Relaxed surfaces of CoNiFe2 (P4/mmm)

Miller indices refer to the conventional cell with roughly a = 2.8 Å, c = 5.9 Å. A slab's termination, or an adsorbate's site, needn't be the most stable one. Unless it was free, the lattice is the bulk crystal's, which may come from another functional.

A (001) slab (3 Co, 6 Fe and 3 Ni atoms, net moment 26.1 μB), relaxed in r2SCAN with the first 4 atoms held:
12
Lattice="2.8781 0 0 0 2.8781 0 0 0 29.3457" pbc="T T F"
Ni 0 0 12.601
Fe 1.439 1.439 13.988
Co 0 0 15.366
Fe 1.439 1.439 16.745
Ni 0 0 7.187
Fe 1.439 1.439 8.413
Co 0 0 9.851
Fe 1.439 1.439 11.213
Ni 0 0 18.13
Fe 1.439 1.439 19.507
Co 0 0 20.886
Fe 1.439 1.439 22.189
